Relaxed surfaces of Ta2O5 (C2/m)

Miller indices refer to the conventional cell with roughly a = 38.6 Å, b = 3.8 Å, c = 6.2 Å, beta = 100.3°. A slab's termination, or an adsorbate's site, needn't be the most stable one. Unless it was free, the lattice is the bulk crystal's, which may come from another functional.

A (100) slab (25 O and 10 Ta atoms), relaxed in r2SCAN:
35
Lattice="3.7867 0 0 0 6.2532 0 0 0 32.1487" pbc="T T F"
O 0 4.984 7.481
O 1.893 0.812 7.717
Ta 1.893 5.191 8.033
O 1.893 3.387 8.795
Ta 1.893 1.654 9.472
O 0 1.444 9.754
O 1.893 5.739 9.839
O 0 4.428 11.233
O 1.893 2.458 11.394
Ta 1.893 4.524 11.581
O 1.893 6.227 12.499
Ta 1.893 1.721 13.264
O 1.893 3.835 13.441
O 0 1.909 13.526
O 0 5.089 14.9
O 1.893 0.78 15.074
Ta 1.893 4.927 15.196
O 1.893 3.214 16.074
Ta 1.893 1.5 16.952
O 1.893 5.647 17.075
O 0 1.338 17.249
O 0 4.518 18.623
O 1.893 2.592 18.708
Ta 1.893 4.706 18.885
O 1.893 0.2 19.65
Ta 1.893 1.903 20.568
O 1.893 3.97 20.755
O 0 1.999 20.916
O 1.893 0.688 22.309
O 0 4.984 22.395
Ta 1.893 4.773 22.676
O 1.893 3.04 23.353
Ta 1.893 1.237 24.115
O 1.893 5.615 24.431
O 0 1.443 24.668

A (310) slab (75 O and 30 Ta atoms), relaxed in r2SCAN with the first 38 atoms held:
105
Lattice="6.2532 0 0 -3.0396 19.601 0 0 0 25.6524" pbc="T T F"
O 5.05 0.793 10.954
O 0.782 14.258 11.074
Ta -1.327 14.365 11.107
O 1.441 8.6 11.339
O 1.773 2.222 11.387
O 3.214 15.212 11.363
Ta 1.501 16.058 11.619
O -0.607 16.166 11.652
O 4.417 10.029 11.772
O 4.508 4.414 12.05
O 2.595 17.734 12.127
Ta -1.553 17.89 12.174
O 1.912 12.231 12.439
O 0.202 18.621 12.395
O 0.791 6.128 12.569
Ta 5.186 6.389 12.648
O 0.764 0.089 12.719
Ta 1.887 19.52 12.668
O -1.161 13.535 12.834
O 3.402 7.177 12.887
Ta 1.655 7.821 13.082
O 3.72 1.563 13.165
O -0.507 8.162 13.185
Ta 1.559 1.904 13.269
O -0.189 2.548 13.463
O 1.335 15.791 13.517
O 2.449 9.636 13.631
Ta 4.28 3.336 13.702
Ta 4.54 9.806 13.683
O 2.422 3.597 13.781
O -1.738 17.095 13.911
O -0.027 10.705 13.955
Ta 1.727 11.436 14.176
O 3.832 11.592 14.224
O 4.958 5.311 14.3
O 2.011 19.297 14.578
O 0.782 13.16 14.698
Ta -1.327 13.268 14.731
O 3.569 15.096 6.833
O 0.578 15.606 7.037
O -0.891 17.912 7.256
Ta -1.267 15.963 7.624
O 1.227 10.053 7.845
O 2.635 19.596 8.011
O 4.467 10.941 8.196
Ta 2.049 15.508 8.191
O 4.617 5.6 8.412
O 0.556 7.405 8.44
O 3.456 17.013 8.394
Ta -1.838 18.929 8.529
O 1.3 1.428 8.622
O 3.31 8.207 8.788
O 2.017 13.825 8.925
O 3.714 2.667 9.101
Ta 5.058 7.542 9.071
O 0.098 19.448 9.065
Ta 4.536 0.913 9.181
Ta 1.547 9.032 9.185
O -1.155 15.003 9.203
Ta 1.579 2.913 9.711
O -0.184 3.552 9.747
O 1.329 16.473 9.671
O -0.563 9.177 9.768
O 2.482 4.616 9.896
Ta 4.385 4.56 9.883
Ta -1.666 10.969 9.918
O 2.487 10.796 10.033
O 0.061 11.913 10.199
O -1.881 18.437 10.291
Ta 1.781 12.548 10.528
O 3.882 12.822 10.489
O 4.94 6.425 10.678
O 1.42 1.297 15.043
O 1.52 7.434 15.042
O 3.267 14.045 15.125
O -0.631 15.048 15.296
Ta 1.515 14.923 15.389
O 4.469 3.186 15.666
O 4.468 9.426 15.695
O 2.627 16.777 15.827
Ta -1.567 16.677 16.038
O 3.524 0.831 16.062
O 1.888 10.857 16.098
O 0.158 17.658 16.235
O -1.033 12.05 16.344
Ta 1.812 18.465 16.252
Ta 4.545 4.928 16.57
O 2.897 5.769 16.714
O -2.219 18.715 16.678
Ta 1.576 0.819 16.839
Ta 1.366 7.083 16.791
O 0.333 8.793 17.036
O -0.166 5.946 17.051
Ta -1.046 10.402 17.137
O 1.32 14.829 17.106
O 0.151 1.92 17.306
Ta 4.407 1.759 17.419
O -1.744 15.979 17.6
Ta 1.929 9.988 17.715
O 2.489 8.118 17.943
O 1.863 19.524 17.878
O 4.468 3.777 17.998
O 2.713 1.571 18.282
O 3.721 10.49 18.283
O 0.456 10.769 18.508

A (801) slab (75 O and 30 Ta atoms), relaxed in r2SCAN with the first 45 atoms held:
105
Lattice="3.7867 0 0 1.8933 33.8919 0 0 0 27.1822" pbc="T T F"
O 1.893 22.048 11.444
O 1.893 7.698 11.525
O 1.893 0.912 11.569
Ta 3.787 7.995 11.637
Ta 3.787 4.271 11.815
Ta 3.787 0.937 11.906
Ta 1.893 31.105 12.084
O 1.893 4.296 12.152
O 3.787 31.402 12.195
O 3.787 17.052 12.277
O 3.787 20.156 12.365
Ta 1.893 23.746 12.439
O 3.787 27.006 12.354
O 1.893 29.221 12.419
Ta 1.893 27.297 12.569
O 3.787 6.152 12.667
Ta 1.893 20.652 12.7
O 3.787 14.271 12.81
O 3.787 23.701 12.758
O 3.787 2.577 13.075
O 3.787 11.749 13.25
O 0 0 13.591
O 3.787 8.434 13.604
O 1.893 25.458 13.579
O 1.893 22.143 13.932
O 1.893 31.315 14.107
O 1.893 10.191 14.424
O 1.893 19.621 14.373
Ta 3.787 13.24 14.483
O 1.893 27.74 14.515
Ta 3.787 6.595 14.613
Ta 3.787 10.146 14.744
O 3.787 4.671 14.763
O 1.893 6.886 14.828
O 1.893 13.736 14.817
O 1.893 16.84 14.905
O 1.893 2.49 14.987
O 3.787 29.596 15.03
Ta 3.787 2.787 15.098
Ta 1.893 32.955 15.276
Ta 1.893 29.621 15.368
Ta 1.893 25.897 15.545
O 3.787 32.98 15.613
O 3.787 11.844 15.738
O 3.787 26.194 15.657
O 1.893 30.827 7.73
O 3.787 4.135 7.888
O 1.893 27.446 7.933
O 1.893 6.261 7.967
O 1.893 2.275 8.238
O 3.787 0.395 8.512
Ta 3.787 5.997 8.512
Ta 3.787 2.338 8.618
Ta 1.893 29.269 8.734
O 3.787 32.386 8.824
O 3.787 25.614 8.993
O 3.787 29.086 9.021
Ta 1.893 32.429 9.046
Ta 1.893 26.121 9.282
O 3.787 7.477 9.699
O 3.787 16.995 9.766
O 3.787 5.082 10.177
O 1.893 30.631 10.204
O 3.787 13.478 10.262
O 3.787 2.547 10.521
O 1.893 27.518 10.489
O 1.893 15.427 10.921
O 1.893 24.856 10.947
Ta 3.787 18.282 11.037
O 1.893 32.983 10.994
O 1.893 11.844 11.113
Ta 3.787 15.171 11.086
O 1.893 19.013 11.131
O 3.787 9.91 11.17
Ta 3.787 11.784 11.323
Ta 1.893 22.107 15.859
O 1.893 23.982 16.012
O 3.787 14.879 16.051
Ta 1.893 15.61 16.145
Ta 1.893 18.721 16.096
O 3.787 22.048 16.069
O 3.787 0.909 16.188
O 3.787 9.036 16.235
O 3.787 18.464 16.262
O 3.787 6.374 16.693
O 1.893 31.345 16.661
O 1.893 20.414 16.92
O 3.787 3.26 16.978
O 1.893 28.81 17.005
O 1.893 16.897 17.416
O 1.893 26.415 17.483
Ta 3.787 7.771 17.901
Ta 3.787 1.463 18.137
O 1.893 4.806 18.161
O 1.893 8.277 18.189
O 1.893 1.506 18.358
Ta 3.787 4.623 18.448
Ta 1.893 31.554 18.564
Ta 1.893 27.895 18.67
O 1.893 33.496 18.67
O 3.787 31.617 18.944
O 3.787 6.445 19.249
O 3.787 27.631 19.215
O 1.893 29.757 19.294
O 3.787 3.065 19.452

A (801) slab (125 O and 50 Ta atoms), relaxed in r2SCAN with the first 45 atoms held:
175
Lattice="3.7867 0 0 1.8933 33.8919 0 0 0 34.1048" pbc="T T F"
O 1.893 16.84 14.905
O 1.893 2.49 14.987
O 3.787 29.596 15.03
Ta 3.787 2.787 15.098
Ta 1.893 32.955 15.276
Ta 1.893 29.621 15.368
Ta 1.893 25.897 15.545
O 3.787 32.98 15.613
O 3.787 11.844 15.738
O 3.787 26.194 15.657
O 3.787 14.948 15.826
O 3.787 21.798 15.816
Ta 1.893 18.538 15.9
O 1.893 24.013 15.88
Ta 1.893 22.089 16.03
O 3.787 0.944 16.129
Ta 1.893 15.444 16.161
O 3.787 18.493 16.219
O 3.787 9.063 16.271
O 1.893 31.261 16.536
O 3.787 6.541 16.711
O 1.893 20.25 17.04
O 3.787 3.226 17.065
O 1.893 28.684 17.052
O 1.893 16.935 17.393
O 1.893 26.107 17.569
O 1.893 14.413 17.834
O 1.893 4.983 17.886
Ta 3.787 8.033 17.944
O 1.893 22.533 17.976
Ta 3.787 1.387 18.074
Ta 3.787 4.938 18.205
O 1.893 33.355 18.225
O 1.893 1.678 18.289
O 1.893 8.528 18.278
O 1.893 11.632 18.366
O 3.787 31.174 18.448
O 3.787 24.388 18.492
Ta 1.893 31.471 18.56
Ta 1.893 27.747 18.737
Ta 1.893 24.413 18.829
Ta 1.893 20.689 19.006
O 3.787 20.986 19.118
O 3.787 27.772 19.074
O 3.787 6.636 19.2
O 1.893 30.869 7.737
O 3.787 4.065 7.901
O 1.893 27.522 7.864
O 1.893 6.125 8.17
O 1.893 2.261 8.354
O 3.787 0.369 8.525
Ta 3.787 2.283 8.723
Ta 3.787 5.812 8.652
Ta 1.893 29.299 8.737
O 3.787 25.708 8.937
O 3.787 32.385 8.875
O 3.787 29.118 8.987
Ta 1.893 32.405 9.056
Ta 1.893 26.217 9.221
O 3.787 7.532 9.684
O 3.787 13.534 10.085
O 3.787 17.063 10.108
O 1.893 30.611 10.244
O 3.787 5.015 10.319
O 1.893 27.619 10.442
O 3.787 2.502 10.598
O 1.893 15.38 10.929
O 1.893 25.004 10.88
O 3.787 10.113 11.037
O 1.893 32.946 11.003
Ta 3.787 15.15 11.061
O 1.893 12.003 11.199
Ta 3.787 8.257 11.393
Ta 3.787 12.036 11.369
O 1.893 22.067 11.399
O 1.893 0.887 11.589
Ta 3.787 18.114 11.582
O 1.893 18.77 11.593
O 1.893 8.054 11.675
Ta 3.787 0.841 11.907
Ta 3.787 4.296 12.081
Ta 1.893 31.123 12.133
O 3.787 31.458 12.244
O 1.893 4.199 12.27
Ta 1.893 23.85 12.316
O 3.787 27.036 12.329
O 3.787 20.172 12.376
O 1.893 29.255 12.545
O 3.787 6.207 12.606
O 3.787 13.905 12.59
O 3.787 16.678 12.642
O 3.787 23.699 12.624
Ta 1.893 27.328 12.552
Ta 1.893 20.715 12.69
O 3.787 2.489 13.095
O 3.787 11.66 13.313
O 3.787 8.453 13.603
O 1.893 25.451 13.563
O 1.893 33.82 13.573
O 1.893 22.157 13.927
O 1.893 31.315 14.149
O 1.893 19.61 14.373
Ta 3.787 6.65 14.527
O 1.893 10.228 14.478
Ta 3.787 13.22 14.527
O 1.893 27.716 14.514
O 3.787 4.653 14.556
Ta 3.787 10.065 14.71
O 1.893 6.856 14.819
O 1.893 13.761 14.76
O 3.787 9.715 19.345
O 3.787 16.62 19.286
Ta 1.893 13.412 19.394
O 1.893 18.823 19.549
Ta 1.893 10.256 19.578
O 3.787 13.249 19.626
Ta 1.893 16.826 19.578
O 1.893 29.652 19.591
O 3.787 3.866 19.732
O 1.893 26.053 19.956
O 3.787 1.319 20.178
O 1.893 15.023 20.502
O 1.893 23.549 20.531
O 1.893 31.917 20.542
O 1.893 11.816 20.792
O 1.893 20.988 21.01
Ta 3.787 2.761 21.414
O 1.893 6.798 21.463
O 1.893 9.572 21.514
O 1.893 17.269 21.499
O 3.787 33.669 21.481
O 1.893 28.113 21.56
Ta 1.893 30.04 21.552
O 1.893 3.304 21.729
O 3.787 19.277 21.834
O 3.787 30.332 21.776
Ta 1.893 33.518 21.788
O 3.787 25.91 21.861
Ta 1.893 19.18 22.024
Ta 1.893 26.245 21.972
Ta 1.893 22.635 22.198
O 3.787 15.422 22.43
O 3.787 4.706 22.511
Ta 1.893 5.362 22.523
O 3.787 22.589 22.516
O 3.787 1.41 22.706
Ta 1.893 11.44 22.736
Ta 1.893 15.219 22.712
O 3.787 11.473 22.906
Ta 1.893 8.327 23.044
O 1.893 13.364 23.068
O 1.893 24.422 23.102
O 3.787 8.096 23.176
O 1.893 32.364 23.225
O 1.893 20.974 23.507
O 1.893 29.749 23.663
O 1.893 18.461 23.785
O 1.893 26.757 23.861
O 1.893 6.413 23.997
O 1.893 9.942 24.02
O 1.893 15.944 24.42
Ta 1.893 31.152 24.884
Ta 1.893 24.963 25.049
O 3.787 28.25 25.118
O 3.787 24.983 25.229
O 3.787 31.66 25.168
Ta 1.893 21.194 25.381
Ta 1.893 28.07 25.368
Ta 1.893 17.665 25.453
O 1.893 23.107 25.579
O 3.787 21.215 25.75
O 3.787 17.351 25.935
O 1.893 19.411 26.203
O 1.893 29.846 26.24
O 1.893 26.499 26.367

A (11-1) slab (100 O and 40 Ta atoms), relaxed in r2SCAN with the first 50 atoms held:
140
Lattice="7.3103 0 0 -3.5807 18.76 0 0 0 27.7548" pbc="T T F"
O 0.536 6.341 11.541
Ta 4.214 4.508 11.56
O 4.241 10.142 11.563
O -2.954 17.587 11.614
O 4.82 2.643 11.931
O 1.114 14.088 11.873
O 5.187 7.256 12.143
O 5.349 0.008 12.258
O 1.93 11.52 12.373
O 6.003 4.688 12.642
O 2.297 16.133 12.585
O 2.761 1.188 12.901
Ta 6.621 2.808 13.021
Ta -0.628 6.585 13.049
O 2.876 8.634 12.953
O -0.729 12.435 12.974
Ta 2.903 14.268 12.956
Ta 3.233 17.885 13.147
O 3.339 4.852 13.243
O -0.326 16.229 13.209
Ta 3.456 10.699 13.299
O 0.119 1.008 13.515
O 0.111 8.355 13.493
O 3.935 12.552 13.585
O 4.345 15.21 13.827
O 0.811 3.574 13.928
O 1.221 6.232 14.17
O -2.274 17.776 14.24
O 5.045 10.428 14.262
O 5.481 2.554 14.545
Ta 1.7 8.084 14.456
O 1.816 13.932 14.512
Ta 1.922 0.898 14.608
Ta -1.526 12.198 14.705
Ta -1.465 15.976 14.734
Ta 2.253 4.516 14.799
O 5.885 6.349 14.78
O 2.28 10.15 14.802
O 2.395 17.595 14.854
O -0.847 14.096 15.112
O 2.858 2.65 15.17
O 3.226 7.264 15.382
O 3.387 0.016 15.497
O -0.032 11.527 15.612
O 0.336 16.141 15.824
O 4.041 4.695 15.882
O 0.799 1.196 16.14
O 0.914 8.642 16.192
O 4.62 12.443 16.213
Ta 0.941 14.276 16.195
O 1.958 12.216 6.874
O 5.267 2.833 7.298
O 1.832 18.143 7.372
O 5.751 6.084 7.509
O -1.447 9.816 8.047
O 2.09 14.95 8.016
Ta 5.747 1.11 8.183
O 2.432 2.827 8.179
Ta -1.481 7.909 8.248
O 4.369 13.699 8.226
Ta 6.088 4.304 8.284
Ta 2.49 12.926 8.342
O 2.719 6.4 8.383
Ta 2.504 16.682 8.528
O -0.951 17.546 8.527
O -0.244 2.484 8.707
O 0.13 7.631 8.888
O 3.618 18.655 8.933
O 0.508 4.807 9.084
O 3.691 11.385 9.092
O -3.077 16.148 9.267
O 4.683 1.144 9.626
Ta 1.474 2.848 9.629
Ta 1.583 6.489 9.727
O 1.21 12.574 9.724
O 5.119 4.552 9.782
O 4.877 8.408 9.768
Ta 5.239 10.66 9.776
Ta -2.328 14.312 9.843
Ta -2.035 17.968 9.83
O 1.632 16.725 10.093
O -1.483 12.522 10.168
O 2.113 1.08 10.26
O 2.139 8.333 10.269
O -0.751 15.198 10.397
O 2.693 3.722 10.837
O -0.377 10.452 10.819
O 3.241 6.225 10.962
O -0.367 17.798 11.136
O 3.722 14.02 11.161
Ta 3.656 8.106 11.295
Ta 3.854 0.856 11.439
O 0.118 2.649 11.372
Ta 0.387 12.08 11.421
Ta 0.529 15.985 11.589
Ta 4.626 2.798 16.166
Ta 4.769 6.704 16.334
Ta 1.302 17.927 16.315
O -2.273 16.134 16.383
Ta 1.5 10.677 16.46
O 5.523 0.985 16.619
O 1.434 4.763 16.594
O 1.914 12.558 16.792
O 5.533 8.331 16.936
O 2.463 15.061 16.918
O 5.907 3.585 17.358
O 3.017 10.45 17.486
O 3.042 17.703 17.495
O -0.672 6.261 17.587
O 3.524 2.058 17.662
Ta -0.12 0.815 17.925
Ta 0.174 4.472 17.911
O 3.946 6.21 18.031
Ta -0.084 8.123 17.978
O 0.279 10.375 17.987
Ta 3.573 12.295 18.028
O 0.036 14.231 17.973
Ta 3.681 15.935 18.125
O 0.473 17.639 18.129
O 0.922 2.636 18.488
O 1.465 7.398 18.663
O -2.663 13.976 18.671
O 1.537 0.128 18.821
O 5.025 11.153 18.867
O -1.911 16.299 19.048
O 6.106 1.238 19.228
Ta 2.652 2.101 19.227
Ta 2.665 5.857 19.413
O 2.437 12.383 19.372
O 0.787 5.085 19.529
Ta -0.673 10.874 19.507
Ta -0.933 14.479 19.471
O 2.724 15.956 19.576
Ta -0.592 17.673 19.571
O 3.066 3.833 19.738
O -0.708 8.968 19.708
O -0.595 12.7 20.246
O 3.324 0.64 20.382
O -0.112 15.95 20.457
O 3.197 6.567 20.88
